Relaxed structures: P6/mmm AlB2(10-11) on P63mc MoN(10-11)

7 cells of AlB2(10-11) on 2 of MoN(10-11), with [10-1-2] along [11-2-3]; the film is strained by +2.5% and −3.5% in the plane and +1.6% along its normal. The learned potential PET-MAD placed the film on the substrate, for up to three pairs of terminations. DFT then relaxed up to 6 Å on each side of the interface, with the rest of the substrate held and the rest of the film rigid, and the same atoms of each slab alone.

The interface (42 Al, 84 B, 64 Mo and 64 N atoms), relaxed in r2SCAN+rVV10:
254
Lattice="-2.8667 7.512 0 -8.6 -7.512 0 0 0 40.32" pbc="T T F"
N -10.038 -0.766 7.199
N -7.167 -0.763 7.196
N -4.305 -0.766 7.199
N -1.433 -0.763 7.196
Mo -7.174 -6.101 7.629
Mo -8.6 -2.191 7.641
Mo -5.739 -2.181 7.628
Mo -2.866 -2.191 7.641
Mo -7.161 1.41 7.633
Mo -4.308 1.411 7.629
Mo -1.427 1.41 7.633
Mo -2.873 5.331 7.628
N -7.165 -3.945 7.694
N -7.168 3.567 7.692
N -4.298 3.567 7.694
N -1.434 3.567 7.692
N -8.597 -6.669 9.082
Mo -8.605 -4.544 9.136
Mo -5.729 -4.538 9.142
N -5.731 0.843 9.082
N -8.605 0.864 9.063
N -2.871 0.864 9.063
Mo -5.738 2.968 9.136
Mo -2.862 2.974 9.142
Mo -9.997 -0.802 9.312
Mo -7.202 -0.802 9.311
Mo -4.264 -0.802 9.312
Mo -1.469 -0.802 9.311
N -5.733 -2.365 9.648
N -2.866 5.147 9.648
N -8.601 -2.407 9.704
N -2.868 -2.407 9.704
N -7.171 -4.847 10.819
N -7.169 2.624 10.829
N -1.436 2.624 10.829
N -4.304 2.665 10.819
Mo -8.566 -6.44 11.294
Mo -10.116 -2.747 11.307
Mo -7.089 -2.73 11.309
Mo -4.382 -2.747 11.307
Mo -8.652 1.056 11.275
Mo -5.699 1.072 11.294
Mo -2.919 1.056 11.275
Mo -4.222 4.782 11.309
N -10.037 -0.599 11.502
N -7.167 -0.562 11.494
N -4.304 -0.599 11.502
N -1.434 -0.562 11.494
N -8.6 -3.282 12.72
N -5.733 4.23 12.72
N -5.733 -3.416 12.836
N -2.867 4.096 12.836
Mo -7.282 -4.959 13.004
Mo -5.733 -1.248 12.954
Mo -7.051 2.552 13.004
Mo -4.416 2.552 13.004
Mo -1.318 2.552 13.004
Mo -2.867 6.264 12.954
Mo -8.6 -1.186 13.077
Mo -2.867 -1.186 13.077
N -8.6 1.019 13.339
N -2.867 1.019 13.339
N -8.6 -6.625 13.457
N -5.733 0.887 13.457
N -10.032 -1.643 14.581
N -7.168 -1.643 14.581
N -4.299 -1.643 14.581
N -4.301 5.869 14.581
Mo -8.6 -3.301 14.94
Mo -5.733 4.211 14.94
Mo -5.733 -3.186 15.017
Mo -9.918 0.526 14.967
Mo -7.282 0.526 14.967
Mo -4.184 0.526 14.967
Mo -1.549 0.526 14.967
Mo -2.867 4.326 15.017
N -7.168 -4.851 15.204
N -7.165 2.661 15.204
N -4.301 2.661 15.204
N -1.432 2.661 15.204
N -11.437 -0.044 16.401
N -5.733 -0.056 16.545
N -8.592 -0.133 16.558
N -2.855 -0.131 16.559
Mo -8.596 -5.469 16.717
Mo -10.1 -1.733 16.697
Mo -7.045 -1.713 16.712
Mo -4.378 -1.722 16.7
Mo -8.595 2.038 16.672
Mo -5.731 2.036 16.705
Mo -2.866 2.032 16.675
Mo -4.156 5.837 16.752
N -8.591 -3.27 17.083
N -5.703 4.254 17.068
N -5.712 -3.332 17.176
N -2.867 4.17 17.189
N -7.207 -5.854 18.318
N -4.322 1.647 18.266
N -7.135 1.699 18.291
N -1.424 1.672 18.254
Mo -0.079 -0.021 18.591
Mo -9.932 -3.676 18.745
Mo -4.213 -3.658 18.72
Mo -2.828 0.117 18.73
Mo -8.587 0.187 18.744
Mo -4.392 3.797 18.744
Mo -7.269 -3.629 18.758
Mo -5.769 0.114 18.762
N -10.037 -1.549 18.876
N -7.197 -1.499 18.89
N -4.326 -1.511 18.91
N -4.354 5.936 18.922
N -5.704 -4.198 20.002
N -2.852 3.233 20.118
Mo -2.91 5.284 20.337
N -8.566 -4.218 20.351
Mo -2.911 -2.188 20.378
Mo -5.735 -2.135 20.354
Mo -8.659 -2.033 20.404
Mo -4.097 1.55 20.439
Mo -1.347 1.55 20.394
Mo -7.234 1.624 20.413
N -5.705 3.19 20.463
Mo -7.071 -5.923 20.55
N -11.362 0 20.616
N -2.78 -0.001 20.844
N -8.539 0.055 20.801
N -5.76 0.175 21.105
B -5.808 3.382 22.048
Al -8.149 -4.05 22.266
B -5.82 -0.871 22.269
B -3.041 0.14 22.34
B -6.059 -5.145 22.441
Al -10.869 -0.75 22.366
B -8.966 -6.104 22.619
Al -4.871 -2.976 22.599
B -8.934 -1.991 22.606
B -3.019 4.531 22.604
Al -8.231 0.128 22.66
Al -5.103 1.251 22.835
Al -2.347 2.403 22.812
Al -4.922 5.577 22.797
B -7.2 -1.864 22.915
B -7.204 2.354 22.866
B -7.279 -6.157 23.109
B -4.326 3.457 23.106
B -4.302 -0.796 23.179
B -1.509 0.309 23.249
B -10.079 -3.015 23.308
B -6.856 -2.825 24.436
B -6.861 1.458 24.409
B -3.979 -1.804 24.52
B -9.769 0.349 24.52
B -1.155 -0.682 24.625
B -4.02 2.518 24.552
Al -6.096 -4.937 24.673
B -9.741 -3.944 24.672
Al -6.071 -0.69 24.675
Al -8.945 -1.763 24.803
Al -6.032 3.614 24.828
Al -8.94 -6.017 24.862
Al -3.206 0.39 24.853
Al -3.165 4.729 24.852
B -8.109 -3.839 25.244
B -5.263 -2.81 25.189
B -8.135 0.446 25.152
B -5.294 1.523 25.236
B -2.388 -1.719 25.266
B -11.001 -0.625 25.268
B -2.419 2.601 25.313
B -7.738 -4.81 26.621
B -4.908 -3.747 26.6
B -7.76 -0.511 26.583
B -4.911 0.541 26.589
B -2.041 1.619 26.649
B -4.899 4.839 26.634
B -10.631 -1.584 26.651
Al -6.949 -2.631 26.893
Al -4.098 -1.572 26.924
Al -9.825 0.586 26.927
Al -6.959 1.657 26.917
Al -4.097 2.73 26.943
Al -9.832 -3.708 26.963
Al -1.238 -0.49 26.961
B -9.025 -5.822 27.302
B -6.158 -4.748 27.302
B -9.025 -1.529 27.302
B -6.158 -0.456 27.302
B -3.292 0.617 27.302
B -6.158 3.837 27.302
B -3.292 4.91 27.302
B -8.656 -6.79 28.678
B -8.656 -2.498 28.678
B -5.79 -1.425 28.678
B -2.923 -0.351 28.678
B -8.656 1.795 28.678
B -5.79 2.868 28.678
B -2.923 3.941 28.678
Al -7.847 -4.616 29.02
Al -4.981 -3.543 29.02
Al -10.714 -1.397 29.02
Al -7.847 -0.324 29.02
Al -4.98 0.749 29.02
Al -2.114 1.822 29.02
Al -4.98 5.042 29.02
B -9.909 -3.508 29.363
B -7.043 -2.435 29.363
B -4.176 -1.362 29.363
B -1.309 -0.288 29.363
B -9.909 0.785 29.363
B -7.043 1.858 29.363
B -4.176 2.931 29.363
B -9.545 -4.482 30.734
B -6.679 -3.409 30.734
B -3.812 -2.336 30.734
B -9.545 -0.19 30.734
B -6.679 0.884 30.734
B -3.812 1.957 30.734
B -3.812 6.249 30.734
Al -8.745 -6.589 31.062
Al -8.745 -2.297 31.062
Al -5.879 -1.223 31.062
Al -3.012 -0.15 31.062
Al -8.745 1.996 31.062
Al -5.879 3.069 31.062
Al -3.012 4.142 31.062
B -7.925 -4.437 31.388
B -5.058 -3.364 31.388
B -10.791 -1.218 31.388
B -7.925 -0.145 31.388
B -5.058 0.928 31.388
B -2.191 2.001 31.388
B -5.058 5.221 31.388
B -7.568 -5.406 32.789
B -10.435 -2.186 32.789
B -7.568 -1.113 32.789
B -4.702 -0.04 32.789
B -1.835 1.033 32.789
B -7.568 3.179 32.789
B -4.702 4.252 32.789
Al -9.654 -4.253 33.234
Al -6.787 -3.18 33.234
Al -3.921 -2.106 33.234
Al -9.654 0.04 33.234
Al -6.787 1.113 33.234
Al -3.921 2.186 33.234
Al -3.921 6.479 33.234
B -8.803 -6.467 33.332
B -8.803 -2.175 33.332
B -5.937 -1.102 33.332
B -3.07 -0.029 33.332
B -8.803 2.118 33.332
B -5.937 3.191 33.332
B -3.07 4.264 33.332

The strained slab of P6/mmm AlB2(10-11) alone (42 Al and 84 B atoms), relaxed in r2SCAN+rVV10:
126
Lattice="-2.8667 7.512 0 -8.6 -7.512 0 0 0 24" pbc="T T F"
Al -7.96 -4.178 6.52
Al -5.09 -3.11 6.502
Al -10.822 -0.964 6.501
Al -7.958 0.116 6.52
Al -5.088 1.179 6.499
Al -2.221 2.252 6.498
Al -5.088 5.472 6.5
B -8.819 -6.253 6.63
B -5.953 -5.172 6.632
B -8.821 -1.954 6.632
B -5.951 -0.886 6.63
B -3.083 0.183 6.626
B -5.95 3.403 6.627
B -3.084 4.476 6.626
B -7.192 -6.224 7.238
B -10.059 -3.006 7.238
B -7.194 -1.932 7.238
B -4.324 -0.863 7.238
B -1.459 0.21 7.238
B -7.193 2.359 7.239
B -4.324 3.429 7.236
B -9.694 -3.987 8.644
B -6.828 -2.912 8.643
B -3.961 -1.839 8.645
B -1.094 -0.766 8.645
B -9.694 0.308 8.643
B -6.827 1.379 8.644
B -3.961 2.454 8.644
Al -8.886 -6.101 8.877
Al -6.017 -5.025 8.88
Al -8.886 -1.806 8.88
Al -6.015 -0.734 8.877
Al -3.151 0.339 8.875
Al -6.017 3.559 8.875
Al -3.151 4.632 8.875
B -8.076 -3.923 9.34
B -5.21 -2.851 9.341
B -2.343 -1.778 9.341
B -10.944 -0.704 9.341
B -8.077 0.369 9.34
B -5.209 1.442 9.34
B -2.344 2.514 9.34
B -7.713 -4.88 10.733
B -4.847 -3.808 10.734
B -10.58 -1.661 10.734
B -7.713 -0.588 10.733
B -4.847 0.485 10.734
B -1.98 1.559 10.734
B -4.846 4.777 10.735
Al -9.774 -3.781 11.018
Al -6.908 -2.707 11.018
Al -4.041 -1.634 11.018
Al -1.174 -0.561 11.018
Al -9.775 0.512 11.018
Al -6.907 1.585 11.018
Al -4.041 2.658 11.017
B -8.969 -5.894 11.41
B -6.103 -4.821 11.41
B -8.969 -1.601 11.41
B -6.103 -0.528 11.41
B -3.236 0.545 11.41
B -6.103 3.764 11.41
B -3.236 4.838 11.41
B -8.6 -6.863 12.786
B -8.6 -2.57 12.786
B -5.734 -1.497 12.786
B -2.867 -0.424 12.786
B -8.6 1.723 12.786
B -5.734 2.796 12.786
B -2.867 3.869 12.786
Al -7.791 -4.689 13.128
Al -4.925 -3.616 13.128
Al -10.658 -1.469 13.128
Al -7.791 -0.396 13.128
Al -4.925 0.677 13.128
Al -2.058 1.75 13.128
Al -4.925 4.97 13.128
B -9.853 -3.58 13.471
B -6.987 -2.507 13.471
B -4.12 -1.434 13.471
B -1.253 -0.361 13.471
B -9.853 0.712 13.471
B -6.987 1.786 13.471
B -4.12 2.859 13.471
B -9.489 -4.554 14.842
B -6.623 -3.481 14.842
B -3.756 -2.408 14.842
B -9.489 -0.262 14.842
B -6.623 0.811 14.842
B -3.756 1.884 14.842
B -3.756 6.177 14.842
Al -8.69 -6.661 15.17
Al -8.69 -2.369 15.17
Al -5.823 -1.296 15.17
Al -2.956 -0.223 15.17
Al -8.69 1.924 15.17
Al -5.823 2.997 15.17
Al -2.956 4.07 15.17
B -7.869 -4.51 15.495
B -5.002 -3.437 15.495
B -10.736 -1.29 15.495
B -7.869 -0.217 15.495
B -5.002 0.856 15.495
B -2.136 1.929 15.495
B -5.002 5.149 15.495
B -7.513 -5.478 16.897
B -10.379 -2.259 16.897
B -7.513 -1.186 16.897
B -4.646 -0.112 16.897
B -1.779 0.961 16.897
B -7.513 3.107 16.897
B -4.646 4.18 16.897
Al -9.598 -4.325 17.342
Al -6.731 -3.252 17.342
Al -3.865 -2.179 17.342
Al -9.598 -0.033 17.342
Al -6.731 1.041 17.342
Al -3.865 2.114 17.342
Al -3.865 6.406 17.342
B -8.748 -6.54 17.439
B -8.748 -2.247 17.439
B -5.881 -1.174 17.439
B -3.014 -0.101 17.439
B -8.748 2.045 17.439
B -5.881 3.119 17.439
B -3.014 4.192 17.439
